Relaxed structures: P42/nmc HfO2(001) on Ibam Ba2ZnSb2(010)

4 cells of HfO2(001) on 1 of Ba2ZnSb2(010), with [010] along [001]; the film is strained by +1.1% and −2.2% in the plane and +0.5% along its normal. The learned potential PET-MAD placed the film on the substrate, for up to three pairs of terminations. DFT then relaxed up to 6 Å on each side of the interface, with the rest of the substrate held and the rest of the film rigid, and the same atoms of each slab alone.

The interface (16 Ba, 28 Hf, 56 O, 16 Sb and 8 Zn atoms), relaxed in r2SCAN+rVV10:
124
Lattice="6.9684 0 0 0 7.2047 0 0 0 60.48" pbc="T T F"
Ba 3.49 1.533 7.724
Ba 0.003 5.69 7.723
Sb 0.005 2.134 8.069
Sb 3.488 5.096 8.069
Zn 1.747 3.612 9.64
Zn 5.229 3.614 9.641
Sb 3.49 2.128 11.157
Sb 0.005 5.089 11.159
Ba 0.007 1.453 11.568
Ba 3.486 5.762 11.571
Ba 3.484 2.139 14.739
Ba 0 5.066 14.739
Sb 0 1.48 15.113
Sb 3.484 5.725 15.113
Zn 1.742 0 16.678
Zn 5.226 0 16.678
Sb 3.484 1.48 18.243
Sb 0 5.725 18.243
Ba 0 2.139 18.617
Ba 3.484 5.066 18.617
Ba 3.484 1.464 21.826
Ba 0 5.741 21.826
Sb 0 2.123 22.199
Sb 3.484 5.082 22.199
Zn 1.742 3.602 23.765
Zn 5.226 3.602 23.765
Sb 3.484 2.123 25.33
Sb 0 5.082 25.33
Ba 0 1.464 25.704
Ba 3.484 5.741 25.704
Ba 3.461 2.142 28.91
Ba 6.946 5.042 28.913
Sb 6.944 1.434 29.269
Sb 3.46 5.748 29.269
Zn 1.717 7.193 30.846
Zn 5.2 7.191 30.846
Sb 3.458 1.586 32.35
Sb 6.942 5.598 32.358
Ba 6.941 2.043 32.769
Ba 3.457 5.127 32.769
O 6.927 0.302 35.098
O 6.927 3.463 35.081
O 3.443 3.726 35.101
O 3.441 6.884 35.071
Hf 3.445 1.692 35.539
Hf 6.93 5.5 35.559
Hf 6.928 1.882 36.311
Hf 3.445 5.351 36.308
O 1.95 1.697 36.846
O 4.938 1.695 36.848
O 1.453 5.31 36.862
O 5.436 5.313 36.858
O 6.93 0.337 37.837
O 6.926 3.314 37.903
O 3.445 3.912 37.868
O 3.443 6.899 37.873
Hf 5.141 0.398 38.749
Hf 1.746 0.399 38.755
Hf 1.657 4.005 38.773
Hf 5.227 4.005 38.78
O 1.793 2.191 39.726
O 5.109 2.185 39.729
O 1.625 5.792 39.732
O 5.277 5.798 39.73
O 3.449 0.388 40.336
O 6.933 3.992 40.344
O 6.943 0.433 40.367
O 3.46 4.036 40.373
Hf 3.449 2.212 41.345
Hf 6.934 2.212 41.345
Hf 3.449 5.814 41.345
Hf 6.934 5.814 41.345
O 1.707 2.21 42.409
O 5.191 2.21 42.409
O 1.707 5.813 42.409
O 5.191 5.813 42.409
O 3.45 0.41 42.892
O 6.934 0.41 42.892
O 3.45 4.012 42.892
O 6.934 4.012 42.892
Hf 1.707 0.409 43.957
Hf 5.191 0.409 43.957
Hf 1.707 4.011 43.957
Hf 5.191 4.011 43.957
O 1.708 2.21 44.98
O 5.192 2.21 44.98
O 1.708 5.813 44.98
O 5.192 5.813 44.98
O 3.449 0.41 45.498
O 6.933 0.41 45.498
O 3.449 4.012 45.498
O 6.933 4.012 45.498
Hf 3.449 2.212 46.521
Hf 6.934 2.212 46.521
Hf 3.449 5.814 46.521
Hf 6.934 5.814 46.521
O 1.707 2.213 47.562
O 5.191 2.213 47.562
O 1.707 5.816 47.562
O 5.191 5.816 47.562
O 3.45 0.411 48.139
O 6.935 0.411 48.139
O 3.45 4.013 48.139
O 6.935 4.013 48.139
Hf 1.706 0.402 49.169
Hf 5.191 0.402 49.169
Hf 1.706 4.005 49.169
Hf 5.191 4.005 49.169
O 1.721 2.205 50.127
O 5.205 2.205 50.127
O 1.721 5.807 50.127
O 5.205 5.807 50.127
O 3.466 0.403 50.857
O 6.95 0.403 50.857
O 3.466 4.006 50.857
O 6.95 4.006 50.857
Hf 3.463 2.204 51.775
Hf 6.947 2.204 51.775
Hf 3.463 5.807 51.775
Hf 6.947 5.807 51.775
O 1.722 2.206 52.756
O 5.206 2.206 52.756
O 1.722 5.808 52.756
O 5.206 5.808 52.756

The strained slab of P42/nmc HfO2(001) alone (28 Hf and 56 O atoms), relaxed in r2SCAN+rVV10:
84
Lattice="6.9684 0 0 0 7.2047 0 0 0 30.72" pbc="T T F"
O 6.929 0.442 6.574
O 3.441 1.287 6.553
O 6.921 4.044 6.574
O 3.441 4.89 6.552
Hf 3.443 3.116 7.445
Hf 3.441 6.718 7.446
Hf 6.926 2.203 7.488
Hf 6.926 5.805 7.487
O 1.695 2.717 8.384
O 5.189 2.709 8.389
O 1.694 6.313 8.389
O 5.19 6.319 8.385
O 3.441 0.696 9.248
O 3.443 4.3 9.247
O 6.928 0.943 9.272
O 6.924 4.543 9.271
Hf 1.69 0.393 10.211
Hf 5.196 0.395 10.207
Hf 1.689 3.997 10.206
Hf 5.195 3.995 10.211
O 1.708 2.218 11.186
O 5.176 2.214 11.188
O 1.707 5.817 11.188
O 5.178 5.82 11.186
O 3.439 0.397 11.78
O 6.929 0.387 11.771
O 3.445 4 11.78
O 6.925 3.988 11.771
Hf 3.445 2.194 12.775
Hf 6.929 2.194 12.775
Hf 3.445 5.797 12.775
Hf 6.929 5.797 12.775
O 1.702 2.193 13.839
O 5.187 2.193 13.839
O 1.702 5.795 13.839
O 5.187 5.795 13.839
O 3.445 0.393 14.322
O 6.929 0.393 14.322
O 3.445 3.995 14.322
O 6.929 3.995 14.322
Hf 1.703 0.391 15.387
Hf 5.187 0.391 15.387
Hf 1.703 3.994 15.387
Hf 5.187 3.994 15.387
O 1.703 2.193 16.41
O 5.188 2.193 16.41
O 1.703 5.795 16.41
O 5.188 5.795 16.41
O 3.444 0.393 16.929
O 6.928 0.393 16.929
O 3.444 3.995 16.929
O 6.928 3.995 16.929
Hf 3.445 2.194 17.951
Hf 6.929 2.194 17.951
Hf 3.445 5.797 17.951
Hf 6.929 5.797 17.951
O 1.702 2.196 18.993
O 5.187 2.196 18.993
O 1.702 5.798 18.993
O 5.187 5.798 18.993
O 3.446 0.394 19.569
O 6.93 0.394 19.569
O 3.446 3.996 19.569
O 6.93 3.996 19.569
Hf 1.702 0.385 20.599
Hf 5.186 0.385 20.599
Hf 1.702 3.987 20.599
Hf 5.186 3.987 20.599
O 1.716 2.187 21.557
O 5.2 2.187 21.557
O 1.716 5.79 21.557
O 5.2 5.79 21.557
O 3.462 0.386 22.287
O 6.946 0.386 22.287
O 3.462 3.988 22.287
O 6.946 3.988 22.287
Hf 3.458 2.187 23.205
Hf 6.943 2.187 23.205
Hf 3.458 5.789 23.205
Hf 6.943 5.789 23.205
O 1.717 2.188 24.186
O 5.202 2.188 24.186
O 1.717 5.791 24.186
O 5.202 5.791 24.186
